Relaxed surfaces of CaZr2Ge2B2O12 (R-3)

Miller indices refer to the conventional cell with roughly a = 4.9 Å, c = 30.0 Å. A slab's termination, or an adsorbate's site, needn't be the most stable one. Unless it was free, the lattice is the bulk crystal's, which may come from another functional.

A (0001) slab (8 B, 4 Ca, 8 Ge, 48 O and 8 Zr atoms), relaxed in r2SCAN:
76
Lattice="4.8972 0 0 0 8.4822 0 0 0 34.9939" pbc="T T F"
Ca 4.848 8.256 8.21
O 1.224 6.306 8.801
O 2.119 8.463 8.775
O 4.134 1.711 8.935
O 1.413 2.601 8.918
B 0.071 2.813 8.93
B 2.311 7.097 8.914
O 4.429 4.044 8.969
O 3.582 6.657 8.987
Zr 2.485 1.55 10.203
Zr 4.826 5.514 10.206
O 0.867 7.169 11.426
O 3.32 8.393 11.417
O 0.712 1.417 11.454
O 3.349 2.958 11.482
O 0.893 4.116 11.491
O 3.121 5.642 11.471
Ge 0.017 2.814 12.538
Ge 2.453 4.253 12.54
Ge 2.435 7.085 12.471
Ge 4.893 8.472 12.461
O 4.191 1.401 13.535
O 1.738 5.669 13.548
O 4.018 7.168 13.517
O 1.572 8.391 13.525
O 1.592 2.917 13.563
O 4.035 4.146 13.562
Zr 2.45 1.391 14.802
Zr 0 5.678 14.796
B 2.451 4.238 16.043
B 4.897 0.003 16.059
O 3.531 0.158 16.074
O 0.819 1.104 16.063
O 2.977 2.969 16.059
O 1.09 4.421 16.055
O 3.286 5.33 16.066
O 0.544 7.225 16.071
Ca 4.896 2.849 17.483
Ca 2.45 7.047 17.511
O 1.629 0.31 18.93
O 3.814 1.256 18.92
B 2.449 1.41 18.935
O 1.905 2.671 18.923
O 4.06 4.566 18.928
O 1.359 5.475 18.939
O 4.368 6.927 18.935
B 4.895 5.658 18.951
Zr 4.895 0.023 20.192
Zr 2.449 4.218 20.198
O 0.71 4.227 21.446
O 3.311 5.75 21.432
O 0.856 6.979 21.431
O 3.155 0.012 21.459
O 0.877 1.505 21.469
O 3.328 2.728 21.477
Ge 2.453 1.424 22.533
Ge 0.014 2.811 22.523
Ge 4.893 5.643 22.454
Ge 2.431 7.082 22.456
O 4.224 4.254 23.523
O 1.556 5.78 23.503
O 3.997 6.938 23.512
O 1.737 8.479 23.539
O 4.026 1.503 23.577
O 1.581 2.727 23.568
Zr 2.52 4.381 24.788
Zr 4.861 8.346 24.791
O 3.764 3.239 26.007
O 2.917 5.852 26.025
B 0.137 2.799 26.08
B 2.377 7.083 26.064
O 1.036 7.294 26.076
O 3.212 8.185 26.058
O 0.329 1.433 26.219
O 1.225 3.59 26.193
Ca 2.498 1.64 26.784

A (0001) slab (4 B, 2 Ca, 4 Ge, 24 O and 4 Zr atoms), relaxed in r2SCAN with the first 19 atoms held:
38
Lattice="4.8972 0 0 -2.4486 4.2411 0 0 0 33.5612" pbc="T T F"
O -0.705 1.411 12.11
O 1.579 2.925 12.11
O -0.874 4.146 12.11
Zr 2.449 1.414 13.365
B 0 0 14.617
O 3.534 0.169 14.632
O 0.828 1.096 14.632
O 2.984 2.976 14.632
Ca 0 2.827 16.064
O 1.62 0.318 17.497
O 3.812 1.245 17.497
B 2.449 1.414 17.511
O 1.913 2.679 17.497
Zr 0 0 18.763
O 3.153 0.003 20.018
O 0.874 1.509 20.018
O 3.318 2.73 20.018
Ge 0 2.827 21.05
Ge 2.449 1.414 21.066
B 0 2.827 7.423
O -0.92 1.844 7.468
O 1.312 2.523 7.468
O -0.392 4.116 7.468
Zr 2.449 1.414 8.711
O 0.696 1.414 10.029
O -1.572 2.931 10.029
O 0.876 4.137 10.029
Ge 0 0 11.032
Ge 0 2.827 11.042
O -0.874 1.516 22.131
O 1.572 2.726 22.131
O -0.698 4.24 22.131
Zr 0 0 23.308
B 0 2.827 24.647
O 0.514 1.554 24.67
O -1.36 3.019 24.67
O 0.846 3.91 24.67
Ca 2.449 1.414 25.89

A (10-17) slab (8 B, 4 Ca, 8 Ge, 48 O and 8 Zr atoms), relaxed in r2SCAN:
76
Lattice="4.8972 0 0 -2.4486 14.0594 0 0 0 26.3902" pbc="T T F"
O 1.485 3.657 7.598
O 0.849 1.052 7.885
O 3.419 7.363 7.917
O 1.889 11.15 7.913
Ge 0.181 2.646 8.324
O 4.078 4.368 8.323
O 1.144 7.962 8.398
B 2.39 12.195 8.543
B 2.494 8.094 8.607
Ca -0.013 10.234 8.61
Zr -0.012 6.26 8.702
O -1.109 12.397 8.684
O 3.401 2.05 8.809
Zr 2.288 0.143 8.925
Ge 2.516 3.739 9.084
O 1.589 13.143 9.232
O 1.807 5.442 9.527
O 2.963 8.978 9.568
O 0.972 2.858 9.976
O -0.801 6.447 10.553
O 1.86 0.278 10.888
O 3.242 3.92 10.886
O 0.818 10.399 10.858
Ge 2.483 5.612 11.243
O 1.612 7.301 11.428
Zr 2.439 9.261 11.511
O -1.378 11.045 11.5
B -0.018 11.154 11.646
Ca 2.373 13.132 11.564
B 2.456 1.18 11.769
O 3.824 1.251 11.805
Zr 0.026 3.035 11.855
O 0.914 4.974 12.053
Ge 0.043 6.645 12.236
O -0.703 8.379 12.43
O 0.513 12.059 12.533
O 1.674 1.95 12.578
O 3.363 5.834 12.877
O 1.534 9.478 13.513
O -1.674 13.363 13.813
O -0.513 3.254 13.857
O 0.703 6.933 13.96
Ge -0.043 8.667 14.154
O -0.914 10.338 14.337
Zr -0.026 12.277 14.535
O 3.521 0.002 14.585
B -0.007 0.073 14.621
B 0.018 4.158 14.745
Ca 2.524 2.18 14.826
O 1.378 4.267 14.89
Zr 2.458 6.051 14.88
O 3.285 8.011 14.962
Ge 2.414 9.7 15.147
O 0.589 0.974 15.502
O -0.818 4.913 15.532
O 1.655 11.392 15.504
O 0.801 8.865 15.837
O -0.972 12.454 16.414
O 1.934 6.334 16.822
O 3.09 9.87 16.863
O 3.308 2.17 17.158
Ge 2.381 11.573 17.306
Zr 0.161 1.11 17.465
O 1.496 13.262 17.581
O 1.109 2.915 17.706
Zr 0.012 9.052 17.689
B 2.507 3.117 17.848
Ca 0.013 5.078 17.781
B 2.403 7.219 17.783
O -1.144 7.35 17.992
O 0.819 10.944 18.067
Ge -0.181 12.666 18.066
O 1.6 0.201 18.505
O 3.009 4.162 18.478
O 1.478 7.949 18.474
O -1.485 11.655 18.792

A (1 0 -1 10) slab (10 B, 5 Ca, 10 Ge, 60 O and 10 Zr atoms), relaxed in r2SCAN:
95
Lattice="4.8972 0 0 0 17.3088 0 0 0 26.9772" pbc="T T F"
O 2.912 2.544 7.157
O 1.881 5.586 7.566
O 1.101 16.798 7.641
O 4.308 15.063 7.822
Ge 2.293 3.95 7.975
B 4.721 16.305 7.982
Zr 2.221 0.966 8.293
O 0.997 11.017 8.328
O 3.939 7.244 8.547
Ca 2.649 13.826 8.636
O 3.925 17.29 8.638
O 3.605 11.642 8.691
O 1.035 3.004 8.833
B 0.059 11.827 8.888
Ge 2.473 6.412 9.14
O 1.543 8.079 9.165
Zr 2.42 9.968 9.261
O 3.301 4.57 9.355
O 0.485 12.902 9.662
O 0.914 5.837 10.13
Ge 4.865 7.517 10.068
O 4.218 9.336 10.19
O 1.816 0.858 10.279
Zr 0.031 3.923 10.463
O 3.723 2.168 10.727
O 3.253 14.473 10.781
B 2.371 1.998 10.859
O 3.323 6.829 10.947
O 1.626 10.503 11.047
Ca 4.717 -0.002 11.124
O 1.052 15.224 11.266
O 1.569 2.896 11.482
B 2.409 15.337 11.46
Zr 4.892 13.451 11.593
O 0.733 8.052 11.782
O 4.046 11.501 11.776
Ge 0.011 9.783 11.855
O 2.948 16.312 12.242
O 4.351 4.447 12.387
O 1.747 12.722 12.624
Ge 2.478 10.967 12.685
Zr 2.479 7.302 12.786
O 3.34 9.294 12.751
B 0.008 5.478 13.104
O 0.794 0.541 13.236
O 1.377 5.587 13.215
O 0.888 10.29 13.44
Ca 2.449 3.464 13.489
O 4.009 13.946 13.537
O 4.103 6.386 13.741
O 3.52 1.341 13.762
B 4.889 1.45 13.873
O 1.557 14.943 14.226
Zr 2.418 16.935 14.191
Ge 2.42 13.269 14.292
O 3.15 11.515 14.354
O 0.546 2.481 14.59
O 1.949 7.924 14.735
Ge 4.886 14.453 15.122
O 0.852 12.735 15.201
O 4.165 16.185 15.195
Zr 0.005 10.785 15.384
O 3.328 4.032 15.495
B 2.488 8.899 15.517
O 3.845 9.013 15.711
Ca 0.18 6.929 15.853
O 3.271 13.733 15.93
O 1.574 0.099 16.03
B 2.527 4.929 16.118
O 1.174 4.76 16.25
O 1.644 9.763 16.196
Zr 4.866 3.005 16.514
O 3.081 6.07 16.698
O 3.984 1.091 16.847
O 0.679 14.901 16.787
Ge 0.032 16.719 16.909
O 4.413 11.335 17.315
O 1.597 2.358 17.623
Zr 2.477 14.268 17.716
Ge 2.424 0.515 17.837
O 3.354 16.158 17.812
O 3.862 3.923 18.145
B 4.838 12.41 18.089
O 0.972 6.946 18.339
Ca 2.248 10.411 18.342
O 1.292 12.595 18.286
O 0.958 16.993 18.43
O 3.9 13.22 18.65
Zr 2.676 5.961 18.684
Ge 2.605 2.978 19.002
B 0.176 7.932 18.995
O 0.589 9.174 19.155
O 3.796 7.439 19.336
O 3.016 1.342 19.411
O 1.985 4.384 19.82

A (0 1 -1 11) slab (10 B, 5 Ca, 10 Ge, 60 O and 10 Zr atoms), relaxed in r2SCAN with the first 37 atoms held:
95
Lattice="4.8972 0 0 2.4486 18.4814 0 0 0 26.5948" pbc="T T F"
O 5.983 8.333 11.237
B 2.449 8.183 11.316
O 6.518 13.575 11.276
O 5.602 18.241 11.275
Ge 2.449 1.513 11.394
O 1.574 3.18 11.55
Zr 2.449 5.128 11.791
O 2.984 7.127 12.012
O 3.318 16.967 12.094
O 4.028 2.153 12.209
O 4.362 11.994 12.291
Zr 4.897 13.992 12.512
O 5.771 15.94 12.753
Ge 4.897 17.607 12.909
O 1.744 0.879 13.028
O 0.828 5.545 13.027
B 4.897 10.937 12.987
O 6.26 10.787 13.066
Ca 4.897 7.776 13.297
O 3.534 4.765 13.528
B 4.897 4.615 13.608
O 4.069 10.007 13.567
O 3.153 14.673 13.567
Ge 2.449 16.426 13.686
O 6.472 18.093 13.841
Zr 4.897 1.559 14.082
O 0.535 3.558 14.303
O 5.767 13.399 14.385
O 4.028 17.066 14.501
O 1.913 8.425 14.583
Zr 2.449 10.424 14.804
O 3.323 12.371 15.045
Ge 2.449 14.038 15.201
O 3.277 1.976 15.319
B 2.449 7.368 15.279
O 6.641 15.792 15.319
O 3.812 7.218 15.358
O 1.157 5.406 7.534
O 2.143 0.726 7.557
O 3.618 4.083 7.806
Zr 2.402 2.614 8.144
O 4.127 10.366 8.218
B 4.948 18.083 8.274
O 1.535 8.101 8.383
Ge 2.142 6.499 8.517
O 4.814 12.719 8.493
O 6.266 17.854 8.524
B 4.877 11.416 8.743
Ge 4.821 4.972 8.836
O 3.888 6.612 8.813
O 4.043 17.173 8.803
Ca 4.888 14.829 8.882
O 0.753 3.234 9.029
Zr 4.919 8.945 9.414
O 3.344 2.019 9.811
O 5.697 10.84 9.77
O 6.857 15.506 9.907
O 1.458 5.709 10
Zr 2.49 17.57 10.127
O 0.887 1.043 10.441
O 4.107 4.423 10.571
Ge 4.902 2.714 10.656
O 3.298 9.092 10.733
B 2.446 14.497 10.699
O 3.805 14.364 10.82
Ca 2.504 11.308 11.052
Ca 2.393 4.244 15.542
O 1.092 1.188 15.774
B 2.451 1.054 15.896
O 1.599 6.459 15.862
Ge 4.893 12.837 15.938
O 5.687 11.129 16.024
O 4.01 14.509 16.154
Zr 4.856 16.463 16.468
O 3.439 9.842 16.595
O 2.937 0.046 16.688
O 4.097 4.712 16.824
O 6.451 13.533 16.784
Zr 4.875 6.606 17.181
O 4.144 12.318 17.566
Ca 4.906 0.722 17.713
O 5.906 8.94 17.782
Ge 4.973 10.58 17.759
O 3.302 16.86 17.792
B 4.918 4.135 17.852
O 4.981 2.832 18.102
Ge 2.755 9.052 18.078
O 5.977 16.179 18.07
O 3.362 7.451 18.211
B 2.397 15.95 18.321
O 0.77 5.186 18.377
Zr 2.495 12.938 18.451
O 6.176 11.469 18.789
O 2.754 14.826 19.038
O 3.74 10.146 19.06
